Relaxed point defects in Zn6Mg4Al5NaLi4Te20 (I-4)

Each is one defect in a periodic cell, named by the atoms that it adds and removes. Nearby atoms may have rearranged, and its site needn't be the most stable one. Unless it was free, the lattice is the bulk crystal's, which may come from another functional.

Mg in place of one Te atom (Al10Li8Mg9Na2Te39Zn12, charge +3, atomic moments summing to 0.3 μB), relaxed in r2SCAN:
80
Lattice="0 0 12.3739 14.0708 0 0 0 14.0708 0" pbc="T T T"
Mg 8.45 2.787 0.029
Al 12.67 4.196 0.008
Al 7.031 6.96 0.002
Al 9.868 12.653 0.035
Zn 0.02 0.076 0.078
Mg 11.282 8.31 0.056
Al 1.437 9.809 0.059
Te 6.165 2.187 1.536
Te 5.018 6.293 1.546
Te 11.93 13.422 1.508
Te 2.143 0.714 1.575
Te 10.675 3.514 1.582
Te 0.591 4.918 1.584
Te 9.034 7.635 1.584
Te 13.491 9.113 1.586
Te 3.462 10.432 1.644
Te 7.873 11.872 1.561
Zn 2.865 12.648 2.835
Zn 8.22 9.691 2.942
Li 12.531 11.233 2.931
Zn 11.313 1.425 3.055
Zn 5.629 4.247 3.111
Zn 0.055 7.031 3.072
Li 1.415 2.844 3.158
Li 9.835 5.565 3.178
Li 4.213 8.231 3.198
Na 6.833 14.021 3.312
Te 13.372 1.972 4.646
Te 3.547 3.632 4.633
Te 12.03 6.396 4.637
Te 10.4 10.41 4.588
Te 0.574 12.016 4.615
Te 9.276 0.893 4.674
Te 7.693 4.864 4.7
Te 6.353 9.117 4.747
Te 2.007 7.666 4.776
Te 4.552 12.998 4.876
Mg 2.678 10.319 5.368
Al 10.995 8.277 6.067
Al 0.081 0.047 6.203
Mg 4.168 1.43 6.249
Al 8.454 2.85 6.243
Al 2.877 5.607 6.231
Zn 6.996 6.928 6.223
Mg 12.714 10.742 6.188
Mg 9.718 12.714 6.179
Mg 12.695 4.169 6.256
Al 5.729 11.116 6.373
Te 6.452 2.025 7.748
Te 12.149 13.079 7.716
Te 1.972 0.714 7.833
Te 10.465 3.488 7.807
Te 0.859 4.887 7.767
Te 4.91 6.301 7.759
Te 9.147 7.618 7.755
Te 3.71 10.446 7.9
Te 7.676 11.972 7.853
Na 13.886 7.537 8.749
Li 11.247 1.362 9.331
Li 5.641 4.143 9.277
Zn 9.842 5.551 9.349
Li 8.451 9.781 9.271
Li 2.88 12.666 9.252
Zn 7.002 0.007 9.362
Zn 1.358 2.822 9.353
Zn 4.267 8.299 9.363
Zn 12.642 11.714 9.939
Te 9.138 0.543 10.835
Te 3.481 3.4 10.794
Te 7.737 4.976 10.814
Te 11.975 6.185 10.774
Te 2.073 7.873 10.792
Te 6.355 8.978 10.833
Te 13.386 2.116 10.882
Te 10.567 10.587 10.88
Te 4.917 13.462 10.868
Te 0.848 11.992 11
Al 4.189 1.433 12.368
Mg 2.781 5.622 12.353
Mg 5.656 11.208 12.358

Mg in place of one Te atom (Al10Li8Mg9Na2Te39Zn12, charge -1, atomic moments summing to 0.4 μB), loosely relaxed in r2SCAN:
80
Lattice="0 0 12.3739 14.0708 0 0 0 14.0708 0" pbc="T T T"
Mg 2.767 5.683 -0.001
Al 7.135 7.095 0.074
Al 1.364 9.95 0.098
Mg 5.616 11.319 0.06
Te 6.138 2.247 1.389
Te 2.115 0.705 1.472
Te 0.516 4.961 1.532
Te 5.055 6.363 1.541
Te 7.961 11.891 1.501
Te 11.927 13.426 1.464
Te 10.62 3.478 1.553
Te 9.137 7.691 1.648
Te 13.386 9.227 1.581
Te 3.386 10.65 1.634
Li 1.371 2.833 3.015
Zn 13.984 7.087 3.015
Na 6.988 0.051 3.126
Zn 11.305 1.402 3.058
Zn 5.608 4.261 3.052
Li 4.186 8.454 3.089
Zn 8.481 9.817 3.07
Li 12.596 11.333 3.101
Zn 2.708 12.732 3.087
Li 9.873 5.57 3.164
Te 3.531 3.535 4.491
Te 2.016 7.553 4.481
Te 13.381 1.989 4.589
Te 7.68 4.887 4.64
Te 11.965 6.477 4.639
Te 6.402 9.182 4.584
Te 10.507 10.498 4.635
Te 0.657 12.072 4.617
Te 9.279 0.908 4.729
Te 4.737 13.192 4.741
Mg 12.635 4.205 6.149
Al 2.976 5.592 6.103
Mg 1.473 9.791 6.07
Al -0.001 0.002 6.188
Mg 4.189 1.436 6.22
Al 8.414 2.901 6.222
Zn 7.125 7.04 6.168
Al 11.261 8.498 6.177
Al 5.574 11.144 6.163
Mg 9.821 12.688 6.244
Mg 4.668 7.27 7.396
Te 0.879 4.701 7.56
Te 9.227 7.772 7.689
Te 13.271 9.299 7.665
Te 3.75 10.082 7.709
Te 7.532 12.026 7.724
Te 2.006 0.59 7.791
Te 6.386 2.259 7.794
Te 10.418 3.597 7.772
Te 12.068 13.409 7.765
Zn 6.958 0.076 9.244
Zn 1.378 2.741 9.242
Li 5.442 4.715 9.167
Na 0.146 6.978 9.242
Li 8.414 9.892 9.234
Li 2.861 12.383 9.196
Li 11.242 1.453 9.274
Zn 9.787 5.699 9.257
Zn 12.714 11.333 9.287
Zn 4.73 7.284 10.004
Te 9.105 0.594 10.75
Te 3.445 3.468 10.73
Te 10.59 10.675 10.729
Te 13.38 2.147 10.832
Te 7.702 5.115 10.778
Te 11.854 6.184 10.843
Te 4.888 13.481 10.771
Te 0.687 11.962 10.864
Te 2.245 8.025 10.986
Te 6.469 9.13 10.982
Zn 14.068 0.031 12.337
Al 4.122 1.45 12.27
Mg 8.421 2.854 12.271
Mg 11.241 8.466 12.347
Al 9.904 12.674 12.295
Al 12.62 4.176 12.36

Mg in place of one Te atom (Al10Li8Mg9Na2Te39Zn12, charge -3, atomic moments summing to 0.4 μB), relaxed in r2SCAN:
80
Lattice="0 0 12.3739 14.0708 0 0 0 14.0708 0" pbc="T T T"
Zn 0.04 0.07 0.055
Te 6.157 2.276 1.432
Te 3.278 10.515 1.446
Te 7.788 11.857 1.445
Te 2.194 0.741 1.549
Te 0.556 5.007 1.546
Te 9.114 7.748 1.463
Te 11.896 13.441 1.49
Te 10.667 3.567 1.556
Te 5.047 6.401 1.566
Te 13.443 9.127 1.756
Zn 11.349 1.451 3.016
Li 1.426 2.888 3.032
Zn 8.388 9.791 3.003
Zn 2.713 12.589 2.966
Na 6.985 0.03 3.126
Zn 5.636 4.306 3.073
Li 9.887 5.714 3.125
Li 4.148 8.519 3.107
Li 12.569 11.312 3.122
Zn 14.003 7.031 3.235
Te 10.401 10.443 4.523
Te 13.413 2.034 4.571
Te 3.56 3.617 4.578
Te 7.714 4.9 4.629
Te 6.349 9.142 4.631
Te 0.706 12.035 4.574
Te 9.305 0.936 4.654
Te 2.083 7.624 4.684
Te 4.736 13.115 4.692
Te 11.922 6.498 4.751
Mg 9.9 12.67 6.094
Al 14.06 14.041 6.095
Mg 4.193 1.364 6.154
Al 8.474 2.891 6.189
Mg 12.63 4.224 6.157
Al 2.832 5.604 6.162
Zn 6.981 6.998 6.175
Al 5.679 11.165 6.215
Al 11.305 8.654 6.404
Mg 1.293 9.844 6.419
Te 9.053 7.661 7.648
Te 1.965 0.719 7.706
Te 6.451 2.081 7.691
Te 0.824 4.848 7.695
Te 4.874 6.311 7.676
Te 7.695 11.994 7.718
Te 12.144 13.184 7.65
Te 10.443 3.517 7.806
Mg 12.913 10.386 7.846
Te 3.718 10.487 7.784
Na 13.935 7.558 8.702
Li 11.315 1.252 9.234
Li 5.625 4.2 9.233
Zn 9.79 5.697 9.242
Li 2.803 12.65 9.23
Zn 7.07 0.001 9.258
Zn 1.347 2.775 9.278
Zn 4.286 8.372 9.288
Li 8.53 9.819 9.256
Zn 13.333 9.843 10.393
Te 11.93 6.218 10.732
Te 10.626 10.784 10.74
Te 9.137 0.634 10.8
Te 3.461 3.437 10.752
Te 7.714 5.051 10.783
Te 2.203 7.815 10.766
Te 6.375 9.04 10.773
Te 4.934 13.515 10.755
Te 13.377 2.163 10.871
Te 0.753 12.193 10.9
Al 1.099 9.85 12.207
Al 4.155 1.435 12.3
Mg 8.468 2.865 12.336
Al 12.65 4.258 12.32
Mg 11.436 8.562 12.255
Mg 5.513 11.228 12.313
Al 9.834 12.644 12.332
Mg 2.818 5.67 12.366
Al 7.067 7.064 12.359

Zn in place of one Te atom (Al10Li8Mg8Na2Te39Zn13, charge +2), relaxed in r2SCAN:
80
Lattice="0 0 12.3739 14.0708 0 0 0 14.0708 0" pbc="T T T"
Al 4.172 1.428 0.001
Al 7.032 6.977 0.005
Al 9.902 12.631 0.014
Zn 0.03 0.064 0.081
Mg 11.286 8.316 0.057
Al 1.447 9.814 0.054
Te 6.164 2.247 1.494
Te 5 6.331 1.54
Te 7.909 11.804 1.5
Te 11.949 13.394 1.516
Te 2.152 0.666 1.574
Te 10.676 3.502 1.572
Te 0.583 4.9 1.564
Te 9.039 7.641 1.584
Te 13.496 9.117 1.588
Te 3.444 10.501 1.613
Zn 8.325 9.705 3.034
Li 12.581 11.226 3.035
Zn 2.756 12.607 3.029
Zn 11.334 1.415 3.055
Li 1.436 2.813 3.115
Zn 5.624 4.285 3.111
Zn 14.068 6.999 3.057
Li 4.248 8.367 3.146
Na 6.98 14.051 3.147
Li 9.857 5.582 3.176
Te 13.401 1.966 4.645
Te 3.561 3.598 4.633
Te 2.085 7.524 4.642
Te 10.43 10.443 4.556
Te 0.612 11.99 4.631
Te 9.305 0.905 4.698
Te 7.703 4.885 4.695
Te 12.027 6.438 4.669
Te 6.36 9.127 4.726
Te 4.708 13.12 4.76
Mg 2.02 9.963 5.831
Al 11.12 8.415 6.097
Mg 9.704 12.663 6.143
Al 0.104 0.004 6.178
Mg 4.236 1.398 6.231
Al 8.47 2.873 6.242
Mg 12.721 4.185 6.241
Al 2.89 5.558 6.236
Zn 7.039 6.982 6.213
Al 5.652 11.17 6.257
Zn 12.534 10.385 6.909
Te 4.922 6.334 7.737
Te 9.204 7.667 7.723
Te 12.149 13.05 7.664
Te 1.99 0.736 7.8
Te 6.477 2.07 7.768
Te 10.486 3.518 7.803
Te 0.858 4.93 7.787
Te 7.619 11.955 7.804
Te 3.692 10.495 7.89
Na 13.771 7.628 8.69
Zn 7.029 -0.001 9.322
Li 11.257 1.34 9.29
Zn 1.357 2.832 9.338
Li 5.634 4.182 9.286
Zn 9.857 5.606 9.323
Li 8.423 9.79 9.252
Li 2.866 12.71 9.273
Zn 4.248 8.326 9.352
Zn 12.663 11.665 9.855
Te 9.16 0.529 10.817
Te 3.47 3.406 10.795
Te 7.754 5.008 10.795
Te 11.987 6.185 10.777
Te 2.039 7.882 10.753
Te 6.338 8.984 10.825
Te 10.583 10.571 10.83
Te 13.387 2.096 10.863
Te 4.942 13.486 10.851
Te 0.83 11.981 10.976
Mg 2.767 5.646 12.335
Mg 8.459 2.797 12.359
Al 12.668 4.175 12.363
Mg 5.631 11.221 12.351

Zn in place of one Te atom (Al10Li8Mg8Na2Te39Zn13, charge +4), relaxed in r2SCAN:
80
Lattice="0 0 12.3739 14.0708 0 0 0 14.0708 0" pbc="T T T"
Al 12.677 4.182 0.021
Mg 2.804 5.618 0.01
Al 7.049 6.929 0.014
Mg 11.293 8.31 0.041
Al 1.465 9.823 0.038
Al 9.878 12.644 0.044
Zn 0.031 0.061 0.085
Mg 8.443 2.753 0.056
Te 11.939 13.401 1.524
Te 2.157 0.739 1.556
Te 6.172 2.148 1.564
Te 10.68 3.489 1.584
Te 0.599 4.903 1.594
Te 5.042 6.294 1.567
Te 9.071 7.602 1.597
Te 13.512 9.113 1.553
Te 3.498 10.411 1.614
Te 7.862 11.9 1.57
Zn 3.054 12.695 2.681
Zn 8.096 9.656 2.803
Li 12.559 11.19 2.899
Zn 0.128 7.059 3.015
Zn 11.319 1.409 3.057
Zn 5.648 4.233 3.098
Li 1.439 2.841 3.168
Li 9.885 5.514 3.194
Li 4.258 8.246 3.213
Na 6.786 13.995 3.383
Te 13.375 2.003 4.636
Te 3.568 3.625 4.624
Te 0.616 12.113 4.605
Te 9.267 0.884 4.66
Te 7.707 4.857 4.695
Te 12.094 6.409 4.665
Te 2.046 7.645 4.745
Te 10.416 10.403 4.706
Te 6.403 9.104 4.753
Te 4.469 12.962 4.907
Mg 2.547 10.282 5.494
Al 10.585 8.044 5.835
Zn 12.516 11.455 5.763
Al 0.131 0.142 6.23
Mg 4.178 1.441 6.247
Al 8.447 2.836 6.237
Al 2.87 5.582 6.223
Zn 6.93 6.873 6.226
Mg 12.684 4.146 6.289
Mg 9.65 12.8 6.291
Al 5.719 11.1 6.361
Te 6.456 2.016 7.742
Te 12.166 13.147 7.737
Te 10.454 3.47 7.803
Te 0.86 4.864 7.76
Te 4.883 6.28 7.771
Te 9.069 7.556 7.8
Te 2.014 0.737 7.868
Te 3.74 10.424 7.932
Te 7.631 11.962 7.887
Na 13.943 7.459 8.842
Li 2.89 12.657 9.241
Li 5.649 4.131 9.264
Li 8.459 9.792 9.265
Zn 6.985 0.013 9.381
Li 11.221 1.433 9.406
Zn 1.381 2.834 9.384
Zn 9.836 5.472 9.393
Zn 4.301 8.283 9.389
Zn 12.651 11.704 9.952
Te 9.131 0.524 10.848
Te 3.508 3.425 10.8
Te 7.723 4.934 10.835
Te 11.961 6.163 10.785
Te 2.115 7.864 10.815
Te 6.404 8.95 10.84
Te 13.406 2.11 10.899
Te 10.569 10.584 10.874
Te 4.908 13.469 10.872
Te 0.861 11.998 10.988
Mg 5.675 11.202 12.321
Al 4.205 1.453 12.362

Zn in place of one Te atom (Al10Li8Mg8Na2Te39Zn13, charge -2), relaxed in r2SCAN:
80
Lattice="0 0 12.3739 14.0708 0 0 0 14.0708 0" pbc="T T T"
Al 12.631 4.161 0.001
Mg 2.806 5.669 0.034
Mg 5.625 11.297 0.043
Al 7.111 7.083 0.081
Al 1.386 9.934 0.118
Te 6.124 2.246 1.41
Te 2.127 0.691 1.486
Te 0.532 4.94 1.546
Te 7.967 11.887 1.481
Te 11.931 13.404 1.465
Te 10.626 3.463 1.566
Te 5.065 6.349 1.584
Te 9.126 7.714 1.635
Te 13.396 9.202 1.587
Te 3.412 10.636 1.654
Li 1.393 2.82 3.047
Zn 14.009 7.069 3.043
Na 6.975 0.028 3.128
Zn 11.288 1.368 3.063
Zn 5.628 4.255 3.128
Zn 8.463 9.832 3.103
Li 12.629 11.318 3.108
Zn 2.752 12.723 3.116
Li 9.849 5.579 3.152
Li 4.237 8.453 3.156
Te 3.518 3.56 4.547
Te 2.03 7.546 4.512
Te 13.375 1.952 4.583
Te 7.704 4.882 4.65
Te 11.961 6.469 4.631
Te 6.45 9.175 4.616
Te 10.54 10.484 4.638
Te 0.688 12.048 4.637
Te 9.273 0.869 4.739
Te 4.75 13.177 4.795
Mg 12.578 4.173 6.126
Mg 1.534 9.772 6.117
Mg 4.184 1.445 6.235
Al 8.396 2.897 6.198
Al 2.926 5.621 6.209
Al 11.273 8.481 6.201
Al 5.592 11.087 6.195
Al 0.008 14.052 6.195
Mg 9.83 12.655 6.254
Zn 6.863 6.981 6.427
Zn 4.72 6.722 7.43
Te 0.791 4.648 7.567
Te 9.239 7.76 7.673
Te 13.304 9.288 7.672
Te 2.006 0.574 7.806
Te 6.381 2.266 7.799
Te 10.396 3.576 7.776
Te 3.788 10.014 7.752
Te 7.551 12.021 7.753
Te 12.077 13.391 7.776
Zn 6.959 0.086 9.236
Li 5.468 4.825 9.199
Zn 9.799 5.721 9.246
Na 0.199 6.966 9.24
Li 8.427 9.859 9.231
Li 2.896 12.32 9.156
Li 11.248 1.446 9.273
Zn 1.364 2.724 9.253
Zn 12.738 11.311 9.293
Zn 4.624 7.581 9.659
Te 3.447 3.469 10.726
Te 10.602 10.668 10.727
Te 9.108 0.601 10.758
Te 7.723 5.115 10.796
Te 11.881 6.166 10.843
Te 4.892 13.479 10.774
Te 13.381 2.119 10.857
Te 0.713 11.943 10.874
Te 2.265 8.001 11.022
Te 6.443 9.097 10.952
Al 4.125 1.449 12.272
Mg 8.41 2.852 12.297
Mg 11.246 8.448 12.344
Al 9.908 12.67 12.287
Zn 0.011 0.001 12.35

Zn in place of one Te atom (Al10Li8Mg8Na2Te39Zn13, charge +3, atomic moments summing to 0.4 μB), relaxed in r2SCAN:
80
Lattice="0 0 12.3739 14.0708 0 0 0 14.0708 0" pbc="T T T"
Al 4.191 1.428 0.007
Mg 8.466 2.797 0.025
Al 12.672 4.195 0.008
Al 1.429 9.799 0.041
Al 9.866 12.656 0.048
Zn 0.013 0.068 0.078
Mg 11.287 8.307 0.063
Te 6.182 2.183 1.533
Te 5.035 6.281 1.535
Te 11.93 13.423 1.521
Te 2.135 0.698 1.581
Te 10.681 3.533 1.598
Te 0.59 4.902 1.593
Te 9.039 7.626 1.589
Te 13.495 9.115 1.589
Te 3.46 10.42 1.607
Te 7.845 11.896 1.559
Zn 2.891 12.624 2.812
Zn 8.17 9.687 2.896
Li 12.544 11.233 2.957
Zn 11.317 1.432 3.06
Zn 5.648 4.244 3.111
Zn 0.06 7.029 3.064
Li 1.412 2.823 3.175
Li 9.881 5.594 3.218
Li 4.268 8.262 3.154
Na 6.79 14.024 3.349
Te 10.332 10.496 4.5
Te 3.569 3.602 4.629
Te 9.257 0.923 4.656
Te 13.373 1.936 4.671
Te 7.711 4.887 4.702
Te 12.078 6.485 4.689
Te 2.102 7.583 4.692
Te 6.359 9.125 4.748
Te 0.511 11.894 4.736
Te 4.487 12.998 4.892
Mg 2.518 10.165 5.553
Al 11.038 8.448 6.019
Zn 12.56 10.73 6.121
Al 8.459 2.87 6.242
Mg 12.719 4.18 6.247
Al 2.917 5.575 6.231
Zn 7.041 6.961 6.226
Mg 9.684 12.744 6.155
Al 0.056 14.069 6.239
Mg 4.163 1.422 6.269
Al 5.7 11.123 6.359
Te 6.459 2.037 7.748
Te 9.225 7.683 7.727
Te 12.117 12.975 7.686
Te 1.951 0.715 7.845
Te 10.484 3.505 7.792
Te 0.883 4.897 7.765
Te 4.946 6.303 7.757
Te 7.659 11.983 7.835
Te 3.736 10.444 7.955
Na 13.886 7.56 8.699
Li 11.244 1.353 9.304
Li 5.648 4.144 9.291
Zn 9.883 5.588 9.32
Li 8.443 9.799 9.261
Li 2.866 12.679 9.265
Zn 7.014 0.018 9.357
Zn 1.353 2.83 9.361
Zn 4.282 8.275 9.389
Zn 12.617 11.7 9.949
Te 9.149 0.545 10.838
Te 3.479 3.395 10.806
Te 7.776 4.983 10.786
Te 12.004 6.196 10.77
Te 2.066 7.855 10.781
Te 6.373 8.967 10.839
Te 13.379 2.111 10.881
Te 10.545 10.581 10.901
Te 4.923 13.475 10.858
Te 0.829 11.984 10.991
Mg 5.644 11.209 12.332
Mg 2.778 5.617 12.364
Al 7.05 6.941 12.367

Zn in place of one Te atom (Al10Li8Mg8Na2Te39Zn13, charge -1, atomic moments summing to 0.5 μB), relaxed in r2SCAN:
80
Lattice="0 0 12.3739 14.0708 0 0 0 14.0708 0" pbc="T T T"
Al 12.62 4.144 0.004
Al 1.448 9.891 0.041
Mg 2.801 5.648 0.06
Al 7.114 7.061 0.105
Mg 5.629 11.323 0.058
Te 6.144 2.236 1.422
Te 2.124 0.684 1.474
Te 0.52 4.933 1.547
Te 13.447 9.178 1.518
Te 7.967 11.854 1.515
Te 11.939 13.401 1.48
Te 10.614 3.459 1.576
Te 5.064 6.346 1.602
Te 3.416 10.625 1.634
Te 9.126 7.679 1.662
Li 1.363 2.797 3.025
Zn 13.971 7.063 3.021
Na 6.975 0.013 3.14
Zn 11.292 1.375 3.074
Zn 5.621 4.241 3.115
Li 4.203 8.448 3.132
Zn 8.463 9.786 3.122
Li 12.628 11.273 3.071
Zn 2.713 12.707 3.101
Li 9.818 5.548 3.201
Te 3.512 3.521 4.508
Te 2.004 7.558 4.485
Te 13.372 1.963 4.603
Te 11.942 6.462 4.637
Te 10.522 10.481 4.636
Te 0.663 12.034 4.632
Te 9.256 0.9 4.743
Te 7.64 4.913 4.734
Te 6.392 9.162 4.651
Te 4.73 13.165 4.776
Al 2.942 5.606 6.08
Mg 1.477 9.764 6.121
Mg 4.19 1.429 6.239
Al 8.405 2.898 6.248
Mg 12.63 4.194 6.155
Al 11.238 8.475 6.189
Al 5.57 11.125 6.22
Mg 9.823 12.677 6.245
Al -0.001 14.047 6.194
Zn 6.986 7.073 6.329
Zn 4.68 6.733 7.383
Te 0.871 4.705 7.567
Te 9.21 7.761 7.718
Te 13.253 9.266 7.681
Te 1.998 0.593 7.798
Te 6.38 2.258 7.823
Te 10.421 3.582 7.79
Te 3.739 10.086 7.763
Te 7.544 12.028 7.751
Te 12.068 13.387 7.776
Zn 1.371 2.74 9.246
Li 5.481 4.756 9.23
Li 8.458 9.909 9.243
Li 2.878 12.389 9.175
Zn 6.965 0.078 9.263
Li 11.247 1.434 9.286
Zn 9.791 5.689 9.273
Na 0.175 6.976 9.277
Zn 12.723 11.31 9.292
Zn 4.767 7.854 9.502
Te 3.448 3.473 10.741
Te 9.112 0.58 10.775
Te 13.386 2.117 10.847
Te 7.709 5.104 10.81
Te 10.609 10.664 10.756
Te 4.893 13.484 10.785
Te 11.866 6.154 10.853
Te 2.384 7.945 10.945
Te 0.716 11.924 10.855
Te 6.521 9.12 10.989
Al 4.136 1.453 12.285
Mg 8.419 2.832 12.297
Al 9.912 12.658 12.319
Zn 0.011 14.059 12.341
Mg 11.239 8.434 12.355

Al in place of one Te atom (Al11Li8Mg8Na2Te39Zn12, charge +1), relaxed in r2SCAN:
80
Lattice="0 0 12.3739 14.0708 0 0 0 14.0708 0" pbc="T T T"
Mg 2.74 5.637 0
Zn 14.061 0.131 0.171
Al 1.546 9.854 0.192
Te 7.936 11.786 1.344
Te 6.154 2.234 1.484
Te 4.998 6.314 1.538
Te 9.034 7.643 1.545
Te 11.905 13.397 1.512
Te 2.178 0.727 1.606
Te 10.65 3.55 1.595
Te 0.523 4.955 1.595
Te 13.485 9.123 1.565
Te 3.546 10.507 1.74
Zn 11.276 1.425 3.042
Zn 8.312 9.732 2.973
Li 12.566 11.215 3.023
Li 1.377 2.851 3.137
Zn 5.614 4.263 3.107
Zn 13.972 7.051 3.131
Zn 2.761 12.66 3.068
Na 6.939 13.962 3.057
Li 9.897 5.656 3.236
Li 4.253 8.311 3.191
Te 10.355 10.476 4.441
Te 9.201 0.936 4.624
Te 13.333 1.97 4.637
Te 3.535 3.594 4.631
Te 0.624 12.011 4.557
Te 7.674 4.898 4.677
Te 2.053 7.548 4.663
Te 6.345 9.144 4.707
Te 11.974 6.599 4.821
Te 4.733 13.138 4.8
Mg 2.085 10.039 5.777
Mg 9.75 12.696 6.037
Al 14.039 14.01 6.147
Al 8.422 2.875 6.217
Mg 12.636 4.228 6.206
Al 2.835 5.553 6.227
Zn 6.959 6.977 6.195
Al 10.98 8.656 6.227
Mg 4.162 1.392 6.259
Al 5.69 11.174 6.278
Te 12.058 13.028 7.631
Te 4.857 6.315 7.732
Te 9.045 7.638 7.719
Te 1.891 0.679 7.775
Te 6.435 2.072 7.751
Te 10.445 3.478 7.79
Te 0.813 4.879 7.761
Al 12.227 10.292 7.849
Te 7.685 11.96 7.781
Te 3.712 10.503 7.893
Na 13.91 7.577 8.781
Li 11.299 1.248 9.244
Zn 1.32 2.782 9.319
Li 5.606 4.176 9.276
Zn 9.804 5.591 9.275
Li 8.466 9.789 9.292
Li 2.829 12.697 9.292
Zn 7.044 14.069 9.284
Zn 4.256 8.326 9.351
Zn 13.518 10.694 9.795
Te 11.939 6.192 10.74
Te 10.778 10.6 10.686
Te 9.16 0.572 10.777
Te 3.427 3.419 10.781
Te 7.721 4.986 10.79
Te 2.095 7.927 10.848
Te 6.336 8.979 10.821
Te 4.937 13.516 10.807
Te 13.358 2.117 10.896
Te 0.99 12.059 11.223
Al 9.952 12.622 12.247
Mg 5.602 11.233 12.309
Al 4.163 1.445 12.35
Mg 8.46 2.799 12.37
Al 12.632 4.214 12.365
Al 7.028 6.965 12.368
Mg 11.252 8.366 12.355

Al in place of one Te atom (Al11Li8Mg8Na2Te39Zn12, charge +3), relaxed in r2SCAN:
80
Lattice="0 0 12.3739 14.0708 0 0 0 14.0708 0" pbc="T T T"
Mg 8.461 2.798 0.023
Al 12.677 4.204 0.003
Al 7.062 6.954 0
Al 1.425 9.787 0.03
Zn 0.003 0.062 0.064
Mg 11.295 8.29 0.064
Al 9.843 12.66 0.056
Te 6.172 2.185 1.529
Te 5.031 6.292 1.521
Te 11.922 13.422 1.516
Te 2.137 0.714 1.553
Te 10.682 3.531 1.585
Te 0.602 4.892 1.585
Te 9.045 7.648 1.597
Te 13.504 9.099 1.591
Te 3.476 10.399 1.581
Te 7.826 11.921 1.573
Zn 3.068 12.671 2.682
Zn 8.222 9.729 2.919
Li 12.524 11.218 2.941
Zn 11.31 1.434 3.051
Zn 5.639 4.255 3.1
Zn 0.039 6.999 3.077
Li 1.405 2.819 3.184
Li 9.875 5.592 3.204
Li 4.29 8.262 3.169
Na 6.75 14.04 3.383
Te 9.251 0.919 4.649
Te 3.563 3.606 4.626
Te 10.388 10.461 4.554
Te 13.364 1.924 4.675
Te 7.706 4.886 4.688
Te 12.046 6.447 4.663
Te 2.099 7.577 4.683
Te 6.384 9.124 4.743
Te 0.439 11.837 4.815
Te 4.427 12.98 4.909
Mg 2.512 10.144 5.562
Al 11.169 8.422 6.125
Mg 9.664 12.72 6.123
Al 8.455 2.874 6.231
Mg 12.721 4.19 6.238
Al 2.919 5.578 6.235
Zn 7.081 6.959 6.235
Al 0.022 0 6.257
Mg 4.141 1.43 6.269
Al 12.609 10.623 6.321
Al 5.698 11.105 6.348
Te 6.447 2.043 7.734
Te 4.955 6.312 7.746
Te 9.242 7.674 7.733
Te 12.084 12.959 7.711
Te 1.927 0.718 7.846
Te 10.475 3.519 7.783
Te 0.876 4.918 7.764
Te 7.645 11.989 7.823
Te 3.732 10.444 7.956
Na 13.872 7.644 8.611
Li 8.442 9.794 9.234
Zn 6.993 0.024 9.344
Li 5.669 4.165 9.282
Zn 9.895 5.603 9.333
Li 2.855 12.681 9.257
Li 11.211 1.427 9.351
Zn 1.35 2.852 9.354
Zn 4.28 8.272 9.389
Zn 12.594 11.665 9.994
Te 9.128 0.541 10.831
Te 3.488 3.411 10.778
Te 7.788 4.991 10.796
Te 12.037 6.201 10.756
Te 2.047 7.853 10.756
Te 6.38 8.964 10.827
Te 13.384 2.116 10.877
Te 10.513 10.569 10.922
Te 4.908 13.477 10.851
Te 0.821 11.976 10.986
Mg 2.777 5.628 12.346
Mg 5.665 11.209 12.313
Al 4.194 1.449 12.355

Al in place of one Te atom (Al11Li8Mg8Na2Te39Zn12, charge +5), loosely relaxed in r2SCAN:
80
Lattice="0 0 12.3739 14.0708 0 0 0 14.0708 0" pbc="T T T"
Al 1.438 9.915 0.045
Zn 0.005 14.016 0.033
Al 12.656 4.058 0.06
Al 6.934 7.061 0.071
Mg 11.274 8.455 0.095
Mg 5.597 11.221 0.061
Te 2.167 0.57 1.467
Te 6.185 1.992 1.523
Te 7.9 11.875 1.505
Te 11.944 13.319 1.522
Te 10.62 3.403 1.56
Te 4.922 6.401 1.627
Te 8.986 7.715 1.572
Te 13.495 9.177 1.624
Te 0.609 4.734 1.665
Te 3.415 10.497 1.652
Zn 5.249 4.086 2.619
Zn 0.458 7.093 2.627
Zn 11.507 1.388 2.947
Li 9.716 5.521 2.87
Li 1.674 2.584 3.107
Zn 8.377 9.813 3.055
Zn 2.802 12.632 3.06
Li 12.659 11.272 3.189
Li 4.034 8.404 3.289
Na 7.462 14.062 3.409
Te 13.529 1.929 4.537
Te 6.3 9.204 4.634
Te 10.425 10.522 4.594
Te 0.722 12.078 4.596
Te 4.888 13.167 4.617
Te 3.732 3.559 4.664
Te 11.802 6.506 4.705
Te 7.576 4.925 4.822
Te 1.88 7.442 4.783
Te 9.701 1.16 5.089
Mg 13.904 4.556 5.191
Al 9.659 5.915 5.904
Al 7.843 2.554 5.99
Mg 4.149 1.217 6.222
Al 11.265 8.734 6.238
Mg 1.375 9.907 6.161
Al 5.541 11.209 6.215
Al 0.057 14.029 6.209
Al 2.986 5.516 6.251
Zn 6.691 7.304 6.316
Mg 9.875 12.661 6.338
Te 1 4.601 7.653
Te 13.207 9.361 7.749
Te 7.592 11.91 7.712
Te 2.016 0.549 7.819
Te 9.191 7.582 7.765
Te 3.58 10.45 7.766
Te 12.124 13.389 7.784
Te 6.323 1.981 7.9
Te 4.863 6.377 7.854
Na 0.062 6.95 9.031
Li 5.554 4.195 9.261
Li 2.819 12.53 9.316
Li 11.344 1.318 9.373
Zn 1.464 2.585 9.355
Zn 4.167 8.468 9.389
Zn 12.71 11.393 9.396
Zn 7.049 13.887 9.357
Li 8.346 10.085 9.51
Zn 9.689 5.995 10.049
Te 9.158 0.518 10.764
Te 3.509 3.354 10.828
Te 6.301 9.006 10.838
Te 10.632 10.602 10.809
Te 4.925 13.371 10.79
Te 13.427 2.091 10.891
Te 7.573 4.969 10.932
Te 2.121 7.866 10.921
Te 0.709 11.933 10.903
Te 12.024 6.17 10.953
Al 4.174 1.282 12.311
Mg 8.408 2.663 12.36
Mg 2.794 5.574 12.354
Al 9.911 12.604 12.356
